Relaxed structures from a DFT study of randomly placed Al atoms on Ti sites in Ti3Al (P63/mmc); 6.2 per 100 lattice sites, or 8% of the Ti sites

They can include metastable forms, forms that only their symmetry keeps from distorting, and reference structures, such as a clean host or a free molecule. Many lattices were held, and may come from another functional. Learned potentials proposed many of the starting structures, and made any amorphous part.

A periodic cell (60 Al and 132 Ti atoms), relaxed in PBEsol with the lattice free:
192
Lattice="5.6604 9.8582 9.1858 5.7066 -9.8888 9.1901 11.36 -0.0247 -9.1837" pbc="T T T"
Ti 9.96 0.847 -5.764
Ti 11.369 -1.749 -5.724
Ti 12.812 0.78 -5.723
Al 11.376 -3.366 -3.455
Ti 12.818 4.064 -3.456
Ti 14.205 -3.28 -3.449
Ti 7.159 -0.768 -3.413
Al 9.953 -0.843 -3.445
Ti 12.79 -0.845 -3.434
Al 8.515 1.649 -3.445
Ti 11.386 1.634 -3.426
Al 14.206 1.623 -3.445
Ti 12.755 -4.175 -1.157
Ti 15.584 -4.165 -1.18
Al 9.966 -4.141 -1.158
Ti 5.718 -1.702 -1.152
Al 14.192 -1.684 -1.156
Ti 4.22 0.85 -1.151
Ti 8.51 3.24 -1.168
Al 11.35 3.265 -1.15
Ti 14.28 -6.674 -1.148
Ti 11.351 -1.693 -1.131
Al 8.54 -1.646 -1.14
Ti 9.889 0.804 -1.147
Ti 12.817 0.803 -1.129
Ti 15.598 0.818 -1.15
Ti 7.059 0.851 -1.117
Ti 14.2 3.231 -1.136
Ti 15.627 5.723 -1.124
Ti 12.746 5.756 -1.114
Ti 10 -5.804 1.135
Al 5.712 -3.333 1.148
Al 11.375 -3.336 1.145
Ti 14.178 -3.302 1.107
Al 17.017 -3.32 1.142
Ti 4.276 -0.811 1.12
Ti 15.587 -0.811 1.132
Al 2.825 1.641 1.146
Al 8.503 1.62 1.148
Ti 17.018 1.654 1.133
Ti 7.097 4.091 1.145
Ti 9.888 4.07 1.126
Ti 12.728 4.1 1.143
Ti 15.638 4.075 1.137
Ti 14.202 6.624 1.143
Al 14.278 -8.241 1.171
Ti 17.108 -8.184 1.156
Ti 12.824 -5.86 1.154
Ti 15.612 -5.735 1.22
Ti 8.549 -3.293 1.156
Ti 7.136 -0.869 1.152
Ti 12.816 -0.874 1.157
Ti 1.479 -0.84 1.164
Ti 9.941 -0.815 1.152
Al 14.191 1.629 1.169
Ti 5.651 1.693 1.156
Ti 11.342 1.672 1.155
Al 11.369 6.58 1.159
Al 17.04 6.553 1.156
Ti 15.621 9.037 1.173
Ti 12.824 -9.024 3.43
Ti 8.548 -6.658 3.434
Al 11.381 -6.604 3.443
Ti 12.809 -4.152 3.447
Al 4.274 -4.127 3.431
Ti 9.969 -4.146 3.415
Ti 5.655 -1.695 3.447
Al 8.511 -1.694 3.445
Al 14.187 -1.673 3.443
Al 17.007 -1.678 3.426
Ti 4.228 0.827 3.438
Ti 7.099 0.796 3.435
Ti 12.754 0.835 3.423
Ti 18.433 0.836 3.41
Ti 14.193 3.248 3.449
Ti 2.838 3.271 3.439
Al 5.677 3.294 3.44
Al 11.314 3.272 3.439
Al 12.767 5.747 3.438
Ti 18.453 5.681 3.447
Ti 7.064 5.783 3.447
Ti 14.216 -6.62 3.475
Al 17.102 -6.624 3.478
Ti 7.08 -4.176 3.477
Al 15.612 -4.113 3.467
Ti 18.431 -4.097 3.456
Ti 11.369 -1.717 3.456
Al 2.853 -1.642 3.451
Ti 9.889 0.797 3.453
Ti 15.613 0.771 3.455
Ti 8.506 3.221 3.454
Al 17.022 3.231 3.458
Ti 9.967 5.726 3.458
Ti 15.621 5.65 3.456
Ti 11.456 8.21 3.471
Al 14.222 8.231 3.462
Ti 11.401 -8.213 5.745
Ti 4.266 -5.788 5.688
Ti 9.963 -5.823 5.736
Ti 15.702 -5.791 5.735
Al 5.669 -3.323 5.735
Ti 8.502 -3.293 5.733
Al 11.366 -3.322 5.736
Ti 9.906 -0.877 5.748
Al 15.593 -0.896 5.744
Ti 18.412 -0.869 5.674
Ti 7.111 -0.829 5.717
Ti 12.82 -0.849 5.735
Al 8.506 1.611 5.747
Ti 11.356 1.642 5.736
Al 14.178 1.62 5.733
Ti 5.678 1.676 5.735
Ti 18.482 3.993 5.743
Ti 7.079 4.081 5.741
Ti 12.719 4.083 5.72
Al 5.671 6.566 5.746
Ti 8.517 6.585 5.704
Al 11.382 6.558 5.742
Ti 14.212 6.572 5.714
Ti 9.933 9.013 5.738
Al 8.541 -8.247 5.755
Ti 7.109 -5.822 5.785
Ti 12.739 -5.776 5.771
Ti 14.177 -3.369 5.821
Al 17.055 -3.347 5.752
Ti 19.941 -3.302 5.776
Ti 4.237 -0.804 5.764
Ti 17.068 1.588 5.765
Al 19.873 1.564 5.752
Ti 9.91 4.042 5.766
Ti 15.659 4.036 5.759
Ti 4.3 4.098 5.752
Ti 7.138 -9.094 8.037
Al 5.669 -6.574 8.05
Ti 15.638 -4.177 8.044
Al 7.068 -4.129 8.02
Ti 9.962 -4.134 8.018
Ti 11.317 -1.678 8.013
Ti 17.105 -1.685 7.988
Al 19.884 -1.666 8.032
Ti 7.104 0.796 8.039
Ti 9.903 0.827 8.044
Ti 15.602 0.788 8.029
Ti 14.185 3.229 8.024
Al 17.076 3.219 8.036
Al 5.681 3.284 8.033
Al 11.353 3.257 8.038
Ti 12.791 5.7 8.002
Ti 7.066 5.761 8.034
Ti 5.672 8.207 8.033
Al 8.52 8.201 8.032
Ti 8.498 -6.581 8.074
Al 11.358 -6.589 8.056
Ti 12.749 -4.092 8.066
Ti 5.696 -1.696 8.077
Al 8.494 -1.658 8.052
Al 14.221 -1.689 8.05
Ti 12.767 0.814 8.056
Ti 18.489 0.783 8.086
Al 21.307 0.766 8.076
Ti 8.502 3.236 8.053
Ti 9.964 5.737 8.065
Ti 8.524 -3.348 10.329
Al 11.346 -3.285 10.345
Ti 12.792 -0.912 10.323
Ti 15.656 -0.89 10.303
Al 8.515 1.619 10.338
Ti 11.364 1.622 10.338
Al 14.222 1.581 10.319
Ti 17.047 1.634 10.335
Ti 12.795 4.011 10.322
Ti 7.071 4.083 10.334
Ti 9.98 4.059 10.337
Ti 8.534 6.587 10.323
Al 7.079 -5.746 10.368
Ti 9.999 -5.747 10.352
Al 14.226 -3.311 10.36
Ti 7.097 -0.856 10.371
Ti 9.898 -0.871 10.376
Ti 18.475 -0.862 10.353
Ti 9.973 -4.132 12.636
Al 8.529 -1.691 12.636
Al 14.244 -1.696 12.622
Ti 12.842 0.776 12.61
Ti 15.626 0.793 12.633
Ti 8.514 3.247 12.626
Al 11.381 3.22 12.641
Ti 11.347 -1.663 12.66
Ti 9.882 0.803 12.66
Ti 12.839 -0.853 14.924
Al 9.907 -0.84 14.931
Ti 11.364 1.601 14.936

A periodic cell (60 Al and 132 Ti atoms), relaxed in PBEsol with the lattice free:
192
Lattice="-8.5167 4.934 9.181 -5.67 9.883 -9.1818 -11.362 -9.8901 -4.5847" pbc="T T T"
Ti -15.574 0.796 -10.361
Al -14.202 -1.72 -10.33
Ti -18.485 0.838 -10.327
Ti -12.751 0.787 -10.329
Ti -14.179 3.235 -10.346
Al -17.015 3.278 -10.328
Al -11.358 3.296 -10.343
Ti -9.961 5.783 -10.344
Ti -15.593 -0.815 -8.062
Ti -14.264 -3.287 -8.006
Ti -12.806 -0.879 -8.038
Ti -18.467 -0.796 -7.994
Al -19.863 1.643 -8.016
Al -14.167 1.622 -8.04
Ti -17.009 1.669 -8.036
Ti -11.348 1.68 -8.027
Ti -18.397 4.084 -8.029
Ti -15.611 4.08 -8.033
Ti -12.755 4.103 -8.029
Ti -9.954 4.11 -8.046
Ti -14.203 6.616 -8.032
Al -11.344 6.585 -8.028
Ti -8.516 6.636 -8.04
Ti -7.127 9.103 -8.047
Ti -12.777 -4.112 -5.75
Ti -11.369 -1.685 -5.785
Ti -21.313 5.724 -5.757
Al -7.093 5.78 -5.754
Al -11.356 -6.566 -5.733
Al -15.634 -4.104 -5.708
Ti -9.964 -4.098 -5.742
Ti -16.993 -1.667 -5.703
Al -14.206 -1.627 -5.726
Al -8.513 -1.631 -5.745
Ti -18.391 0.826 -5.733
Ti -15.55 0.831 -5.718
Ti -12.757 0.83 -5.695
Ti -9.903 0.848 -5.745
Ti -7.106 0.849 -5.721
Ti -19.849 3.222 -5.681
Al -22.67 3.266 -5.725
Al -17.003 3.281 -5.731
Ti -14.173 3.255 -5.727
Al -11.349 3.294 -5.725
Ti -8.516 3.296 -5.738
Al -5.639 3.313 -5.749
Ti -18.441 5.715 -5.722
Ti -9.934 5.745 -5.737
Ti -4.292 5.74 -5.705
Ti -15.643 5.77 -5.745
Ti -12.749 5.781 -5.739
Al -14.194 8.231 -5.738
Ti -11.334 8.2 -5.73
Ti -5.722 8.22 -5.727
Al -8.514 8.271 -5.736
Ti -9.925 10.755 -5.745
Ti -9.917 -0.851 -3.467
Ti -22.736 1.605 -3.454
Ti -15.596 4.147 -3.455
Ti -7.115 4.105 -3.466
Al -22.697 6.544 -3.45
Ti -19.883 6.605 -3.464
Ti -8.485 6.645 -3.452
Ti -18.48 9.051 -3.495
Ti -11.339 -8.211 -3.434
Ti -12.736 -5.782 -3.436
Ti -15.673 -5.748 -3.414
Ti -9.951 -5.727 -3.418
Al -17.062 -3.283 -3.429
Ti -14.192 -3.264 -3.442
Al -11.369 -3.283 -3.445
Ti -8.532 -3.259 -3.448
Ti -18.511 -0.87 -3.432
Ti -12.776 -0.856 -3.431
Ti -15.669 -0.823 -3.39
Ti -7.132 -0.84 -3.433
Al -19.799 1.599 -3.407
Al -14.172 1.646 -3.42
Al -8.515 1.647 -3.441
Ti -16.928 1.683 -3.443
Ti -11.383 1.665 -3.424
Ti -5.665 1.706 -3.442
Ti -21.25 4.012 -3.409
Ti -24.079 4.068 -3.427
Ti -18.387 4.074 -3.414
Ti -12.761 4.146 -3.412
Ti -9.964 4.073 -3.397
Ti -4.26 4.134 -3.381
Al -17.047 6.584 -3.444
Ti -14.196 6.646 -3.449
Al -11.339 6.588 -3.45
Al -5.687 6.581 -3.447
Ti -15.6 9.039 -3.43
Ti -12.791 9.052 -3.45
Ti -9.906 9.05 -3.397
Ti -11.337 11.582 -3.442
Ti -12.762 -4.147 -1.164
Ti -7.09 -4.111 -1.153
Ti -15.631 -4.044 -1.161
Al -19.916 -1.696 -1.167
Ti -21.263 0.798 -1.165
Al -12.776 0.803 -1.154
Ti -9.922 0.766 -1.179
Ti -4.262 0.874 -1.176
Ti -9.881 5.743 -1.213
Ti -15.652 5.79 -1.161
Ti -12.783 5.787 -1.155
Ti -7.065 5.771 -1.176
Ti -17.04 8.211 -1.152
Ti -12.794 10.741 -1.152
Ti -14.196 -6.614 -1.135
Ti -9.972 -4.114 -1.139
Al -17.073 -1.676 -1.14
Al -14.204 -1.669 -1.139
Al -8.531 -1.66 -1.137
Ti -5.688 -1.681 -1.146
Ti -11.364 -1.647 -1.14
Al -2.86 -1.632 -1.149
Ti -18.301 0.819 -1.125
Al -15.572 0.827 -1.128
Ti -7.138 0.834 -1.13
Ti -1.441 0.827 -1.131
Al -19.821 3.223 -1.133
Ti -8.561 3.233 -1.117
Al -16.966 3.293 -1.138
Ti -14.159 3.265 -1.132
Al -11.36 3.302 -1.137
Al -5.726 3.304 -1.136
Ti -2.816 3.31 -1.143
Ti -18.457 5.772 -1.141
Al -14.182 8.232 -1.139
Ti -11.323 8.162 -1.138
Al -8.494 8.208 -1.132
Ti -15.597 10.728 -1.112
Ti -9.872 10.678 -1.129
Ti -14.205 13.189 -1.14
Ti -15.594 -5.789 1.13
Al -11.367 -3.323 1.139
Ti -21.298 -0.864 1.086
Ti -18.512 -0.856 1.114
Ti -15.71 -0.87 1.143
Al -19.867 1.625 1.125
Ti -11.394 1.604 1.132
Al -2.854 1.681 1.138
Ti -18.43 4.093 1.138
Al -12.781 4.106 1.121
Al -9.976 4.09 1.148
Al -11.347 6.54 1.139
Ti -8.616 6.52 1.142
Al -17.021 6.606 1.15
Ti -14.146 6.599 1.147
Ti -15.557 9.048 1.141
Ti -12.733 9.069 1.088
Ti -19.899 -3.283 1.191
Al -17.056 -3.301 1.161
Ti -14.146 -3.293 1.158
Ti -7.122 -0.854 1.155
Al -12.837 -0.845 1.162
Ti -9.929 -0.826 1.163
Ti -4.258 -0.813 1.153
Al -14.203 1.613 1.154
Al -8.566 1.613 1.154
Ti -16.94 1.693 1.163
Ti -5.722 1.717 1.153
Ti -7.16 4.097 1.181
Ti -15.636 4.175 1.153
Al -9.913 9.005 1.151
Al -14.201 11.536 1.157
Ti -17.083 -1.686 3.425
Al -14.233 -1.667 3.43
Ti -11.386 -1.707 3.434
Ti -15.634 0.846 3.442
Ti -12.795 0.796 3.434
Ti -7.126 0.843 3.435
Al -11.358 3.248 3.425
Ti -8.555 3.239 3.43
Ti -14.196 3.287 3.405
Al -5.696 3.328 3.448
Ti -11.383 8.152 3.41
Al -18.445 -4.138 3.468
Ti -9.924 0.785 3.495
Al -12.748 5.74 3.457
Ti -9.907 5.709 3.5
Ti -7.123 5.802 3.49
Ti -15.605 -0.835 5.725
Al -14.204 1.655 5.717
Ti -11.377 1.674 5.739
Ti -12.765 4.108 5.715
Ti -9.935 4.06 5.72
Al -8.513 1.653 5.751
Ti -7.074 4.12 5.753
Al -11.365 6.586 5.751

A periodic cell (60 Al and 132 Ti atoms), relaxed in PBEsol with the lattice free:
192
Lattice="0.0002 -0.0017 13.7602 11.3524 -9.7968 0.0014 11.4505 9.9101 -0.0011" pbc="T T T"
Ti 7.082 -5.792 1.148
Ti 9.995 -5.689 1.147
Ti 15.619 -5.65 1.101
Al 17.109 -3.219 1.138
Al 18.573 -0.753 1.135
Ti 9.919 -0.717 1.145
Ti 12.797 -0.748 1.148
Al 2.89 1.673 1.147
Al 8.546 1.724 1.149
Al 11.388 1.724 1.135
Ti 17.123 1.671 1.148
Al 20.022 1.733 1.145
Ti 7.091 4.056 1.145
Ti 9.933 4.114 1.125
Ti 15.749 4.125 1.135
Ti 14.307 6.632 1.141
Ti 11.37 -8.139 1.154
Ti 12.785 -5.71 1.155
Al 5.699 -3.314 1.159
Ti 8.52 -3.267 1.155
Al 11.373 -3.202 1.156
Ti 14.255 -3.16 1.174
Al 1.49 -0.817 1.154
Al 7.119 -0.828 1.155
Ti 4.337 -0.74 1.156
Ti 15.643 -0.719 1.168
Ti 21.411 -0.682 1.157
Al 5.66 1.697 1.158
Al 14.265 1.737 1.15
Ti 12.828 4.126 1.156
Ti 8.594 6.619 1.157
Al 11.458 6.579 1.151
Ti 8.55 -6.555 3.445
Al 11.393 -6.492 3.441
Ti 9.988 -4.022 3.449
Ti 15.696 -4.019 3.396
Ti 5.677 -1.705 3.448
Al 2.876 -1.598 3.433
Al 8.507 -1.598 3.423
Ti 11.333 -1.552 3.431
Al 14.243 -1.536 3.444
Ti 17.147 -1.535 3.393
Al 19.981 -1.54 3.426
Ti 1.499 0.853 3.439
Ti 7.142 0.89 3.395
Ti 18.64 0.92 3.43
Ti 12.812 0.965 3.421
Al 5.684 3.322 3.433
Al 17.136 3.316 3.437
Al 11.374 3.357 3.424
Ti 10.062 5.788 3.434
Al 12.861 5.824 3.432
Ti 15.724 5.774 3.44
Ti 11.487 8.257 3.439
Ti 14.197 -6.51 3.459
Ti 7.085 -4.133 3.494
Ti 12.807 -3.988 3.453
Ti 4.3 0.868 3.53
Ti 9.94 0.918 3.452
Ti 15.627 0.91 3.467
Ti 21.445 0.961 3.492
Ti 8.542 3.355 3.489
Ti 14.299 3.372 3.494
Ti 7.119 5.759 3.453
Ti 7.051 -5.76 5.749
Ti 9.991 -5.687 5.722
Ti 12.8 -5.666 5.739
Ti 15.604 -5.588 5.724
Ti 8.477 -3.209 5.73
Al 11.351 -3.179 5.736
Al 14.24 -3.174 5.729
Al 17.08 -3.167 5.726
Ti 1.388 -0.78 5.701
Ti 4.22 -0.813 5.75
Ti 9.884 -0.79 5.733
Al 15.683 -0.751 5.729
Ti 7.086 -0.748 5.66
Ti 12.82 -0.745 5.732
Ti 18.539 -0.727 5.707
Ti 21.361 -0.742 5.729
Ti 5.677 1.73 5.718
Al 8.489 1.689 5.736
Ti 11.33 1.701 5.672
Al 14.203 1.704 5.741
Ti 17.165 1.686 5.713
Ti 7.048 4.145 5.746
Ti 12.769 4.145 5.725
Ti 15.686 4.087 5.722
Ti 8.59 6.642 5.715
Al 11.445 6.61 5.724
Ti 14.268 6.668 5.731
Ti 11.41 -8.092 5.751
Al 5.651 -3.287 5.751
Al 2.868 1.665 5.758
Al 19.999 1.758 5.75
Ti 9.931 4.12 5.763
Ti 8.576 -6.508 8.026
Al 11.415 -6.485 8.035
Ti 14.243 -6.517 8.033
Al 7.073 -4.087 8.028
Ti 9.956 -4.029 8.018
Ti 12.788 -3.978 7.993
Al 2.826 -1.649 8.032
Ti 5.707 -1.624 8.026
Al 8.484 -1.577 8.025
Ti 11.321 -1.558 8.039
Al 14.243 -1.556 8.007
Al 19.965 -1.524 8.022
Ti 1.483 0.805 8.035
Al 4.267 0.837 8.037
Ti 7.099 0.85 8.035
Ti 9.887 0.919 8.021
Ti 12.766 0.927 8.033
Ti 15.656 0.893 7.999
Ti 21.42 0.944 8.029
Ti 18.613 0.969 8.036
Al 5.677 3.35 8.022
Ti 8.488 3.304 8.036
Al 11.369 3.314 8.019
Al 14.251 3.309 8.017
Al 17.1 3.323 8.026
Ti 10.051 5.806 8.022
Ti 12.875 5.782 7.997
Ti 15.696 5.78 8.023
Ti 7.165 5.853 7.99
Ti 11.465 8.22 8.027
Ti 15.702 -4.03 8.057
Ti 17.146 -1.532 8.06
Ti 11.427 -8.108 10.312
Ti 7.056 -5.761 10.305
Ti 9.99 -5.705 10.338
Al 15.65 -5.672 10.321
Ti 12.814 -5.647 10.312
Al 5.678 -3.283 10.295
Ti 8.508 -3.215 10.32
Al 11.363 -3.219 10.309
Ti 14.212 -3.216 10.286
Al 17.117 -3.184 10.321
Ti 4.224 -0.838 10.316
Ti 9.897 -0.794 10.319
Ti 12.823 -0.775 10.309
Ti 15.643 -0.78 10.28
Ti 21.378 -0.752 10.324
Al 2.869 1.623 10.328
Al 8.496 1.691 10.319
Al 14.248 1.688 10.296
Ti 17.148 1.689 10.331
Al 20.002 1.757 10.309
Ti 9.99 4.131 10.321
Ti 12.787 4.092 10.311
Ti 15.674 4.121 10.336
Ti 7.07 4.178 10.311
Ti 8.589 6.635 10.319
Al 11.455 6.592 10.32
Ti 14.296 6.644 10.334
Ti 1.398 -0.853 10.393
Ti 7.102 -0.747 10.398
Ti 18.588 -0.725 10.358
Ti 5.68 1.692 10.359
Ti 11.34 1.676 10.366
Ti 8.548 -6.568 12.615
Al 11.402 -6.51 12.615
Ti 14.213 -6.512 12.593
Ti 7.106 -4.129 12.567
Ti 9.977 -4.032 12.62
Ti 12.78 -4.019 12.632
Ti 15.716 -4.009 12.607
Ti 5.697 -1.705 12.612
Al 2.877 -1.64 12.644
Al 8.524 -1.602 12.636
Ti 11.371 -1.593 12.606
Al 14.252 -1.571 12.612
Ti 17.128 -1.584 12.612
Al 19.986 -1.543 12.638
Ti 1.504 0.833 12.627
Ti 4.313 0.815 12.572
Ti 9.955 0.918 12.594
Ti 12.866 0.914 12.608
Ti 15.663 0.907 12.592
Ti 18.625 0.923 12.609
Ti 21.446 0.953 12.562
Al 5.689 3.305 12.611
Ti 8.543 3.344 12.555
Al 11.414 3.33 12.623
Ti 14.297 3.338 12.554
Al 17.141 3.32 12.61
Ti 12.877 5.747 12.625
Ti 7.189 5.764 12.627
Ti 10.068 5.814 12.628
Ti 15.769 5.805 12.615
Ti 11.49 8.216 12.64
Ti 7.153 0.885 12.668

A periodic cell (48 Al and 144 Ti atoms), relaxed in PBEsol with the lattice free:
192
Lattice="5.6911 9.8586 9.218 5.6882 -9.8561 9.2172 11.3778 0.0013 -9.2167" pbc="T T T"
Ti 11.377 -1.673 -5.761
Ti 9.931 0.837 -5.76
Ti 12.825 0.837 -5.76
Al 11.378 -3.284 -3.456
Ti 14.223 -3.253 -3.456
Ti 7.136 -0.834 -3.456
Ti 9.93 -0.835 -3.456
Ti 12.825 -0.834 -3.456
Al 8.534 1.644 -3.456
Al 14.223 1.645 -3.456
Ti 11.379 1.676 -3.455
Ti 12.775 4.094 -3.456
Ti 14.221 -6.6 -1.152
Ti 9.981 -4.091 -1.151
Ti 12.775 -4.091 -1.152
Ti 15.669 -4.091 -1.151
Ti 5.688 -1.673 -1.152
Ti 11.378 -1.672 -1.152
Al 8.533 -1.641 -1.152
Al 14.222 -1.64 -1.152
Ti 4.242 0.836 -1.152
Ti 7.137 0.837 -1.151
Ti 9.932 0.837 -1.151
Ti 12.826 0.837 -1.151
Ti 15.621 0.838 -1.151
Ti 8.534 3.256 -1.152
Al 11.378 3.288 -1.152
Ti 14.223 3.257 -1.152
Ti 12.777 5.766 -1.151
Ti 15.671 5.767 -1.151
Al 14.222 -8.212 1.152
Ti 17.067 -8.18 1.153
Ti 9.98 -5.762 1.152
Ti 12.774 -5.763 1.153
Ti 15.669 -5.761 1.153
Al 5.689 -3.285 1.152
Ti 8.534 -3.253 1.153
Al 11.378 -3.284 1.152
Ti 14.223 -3.253 1.153
Al 17.067 -3.283 1.153
Ti 1.447 -0.835 1.152
Ti 4.241 -0.836 1.152
Ti 7.136 -0.834 1.152
Ti 9.93 -0.835 1.153
Ti 12.826 -0.833 1.153
Ti 15.619 -0.834 1.153
Al 2.845 1.644 1.152
Al 8.534 1.644 1.152
Al 14.223 1.645 1.153
Ti 5.69 1.675 1.153
Ti 11.38 1.676 1.153
Ti 17.069 1.677 1.154
Ti 7.086 4.093 1.153
Ti 9.982 4.095 1.153
Ti 12.776 4.094 1.153
Ti 15.671 4.096 1.153
Al 11.38 6.573 1.153
Ti 14.225 6.605 1.154
Al 17.069 6.574 1.153
Ti 15.621 9.023 1.154
Ti 12.824 -9.019 3.457
Ti 8.533 -6.601 3.457
Al 11.377 -6.569 3.456
Ti 14.222 -6.6 3.457
Al 17.066 -6.568 3.456
Ti 4.291 -4.092 3.457
Ti 7.086 -4.092 3.457
Ti 9.981 -4.091 3.457
Ti 12.776 -4.091 3.457
Ti 15.67 -4.091 3.458
Ti 18.465 -4.09 3.457
Ti 5.689 -1.673 3.456
Ti 11.378 -1.672 3.457
Ti 17.067 -1.672 3.457
Al 2.844 -1.642 3.456
Al 8.533 -1.641 3.456
Al 14.222 -1.64 3.457
Ti 4.242 0.836 3.457
Ti 7.137 0.837 3.457
Ti 9.932 0.837 3.457
Ti 12.826 0.838 3.458
Ti 15.621 0.838 3.458
Ti 18.515 0.839 3.458
Ti 2.845 3.255 3.456
Al 5.689 3.287 3.456
Ti 8.534 3.256 3.457
Al 11.378 3.288 3.457
Ti 14.223 3.257 3.457
Al 17.068 3.289 3.457
Ti 7.088 5.765 3.457
Ti 9.982 5.766 3.458
Ti 12.777 5.766 3.458
Ti 15.671 5.767 3.458
Ti 18.466 5.767 3.458
Ti 11.379 8.185 3.457
Al 14.224 8.217 3.457
Al 8.533 -8.213 5.761
Ti 11.378 -8.181 5.761
Ti 4.291 -5.763 5.761
Ti 7.085 -5.764 5.761
Ti 9.981 -5.762 5.761
Ti 12.775 -5.763 5.761
Ti 15.67 -5.761 5.761
Al 5.689 -3.285 5.761
Ti 8.535 -3.253 5.761
Al 11.378 -3.284 5.761
Ti 14.224 -3.252 5.762
Al 17.067 -3.283 5.761
Ti 19.913 -3.251 5.762
Ti 4.241 -0.836 5.761
Ti 7.137 -0.834 5.761
Ti 9.931 -0.835 5.761
Ti 12.826 -0.833 5.761
Ti 15.62 -0.834 5.762
Ti 18.515 -0.832 5.762
Al 8.535 1.644 5.761
Al 14.224 1.645 5.761
Al 19.913 1.646 5.762
Ti 5.691 1.675 5.762
Ti 11.38 1.676 5.762
Ti 17.069 1.677 5.762
Ti 4.293 4.094 5.761
Ti 7.087 4.093 5.762
Ti 9.982 4.095 5.762
Ti 12.776 4.094 5.762
Ti 15.671 4.096 5.762
Ti 18.465 4.095 5.762
Al 5.69 6.573 5.761
Ti 8.536 6.604 5.762
Al 11.38 6.574 5.761
Ti 14.225 6.605 5.762
Ti 9.932 9.023 5.762
Ti 7.136 -9.02 8.066
Al 5.688 -6.57 8.065
Ti 8.533 -6.601 8.065
Al 11.377 -6.569 8.065
Ti 7.087 -4.092 8.066
Ti 9.981 -4.091 8.066
Ti 12.776 -4.091 8.066
Ti 15.67 -4.09 8.066
Ti 5.689 -1.673 8.065
Ti 11.378 -1.672 8.065
Ti 17.067 -1.671 8.066
Al 8.533 -1.641 8.065
Al 14.223 -1.64 8.065
Al 19.912 -1.639 8.066
Ti 7.137 0.837 8.066
Ti 9.932 0.837 8.066
Ti 12.826 0.838 8.066
Ti 15.621 0.838 8.066
Ti 18.515 0.839 8.067
Ti 21.31 0.839 8.067
Al 5.689 3.287 8.065
Ti 8.534 3.256 8.066
Al 11.379 3.288 8.065
Ti 14.223 3.257 8.066
Al 17.068 3.289 8.066
Ti 7.088 5.766 8.066
Ti 9.982 5.766 8.066
Ti 12.777 5.767 8.066
Ti 5.69 8.184 8.066
Al 8.535 8.217 8.065
Ti 7.086 -5.764 10.37
Ti 9.981 -5.762 10.37
Ti 8.535 -3.253 10.37
Al 11.378 -3.284 10.37
Ti 14.224 -3.252 10.37
Ti 7.137 -0.834 10.37
Ti 9.931 -0.835 10.37
Ti 12.826 -0.833 10.37
Ti 15.62 -0.834 10.371
Ti 18.515 -0.832 10.37
Al 8.535 1.645 10.37
Al 14.224 1.646 10.37
Ti 11.38 1.676 10.371
Ti 17.069 1.677 10.371
Ti 7.087 4.093 10.37
Ti 9.982 4.095 10.37
Ti 12.776 4.094 10.371
Ti 8.536 6.604 10.371
Ti 9.981 -4.091 12.675
Ti 11.378 -1.672 12.674
Al 8.534 -1.641 12.674
Al 14.223 -1.64 12.674
Ti 9.932 0.838 12.675
Ti 12.826 0.838 12.675
Ti 15.621 0.839 12.675
Ti 8.534 3.256 12.674
Al 11.379 3.289 12.674
Ti 9.931 -0.835 14.979
Ti 12.826 -0.833 14.979
Ti 11.38 1.677 14.979
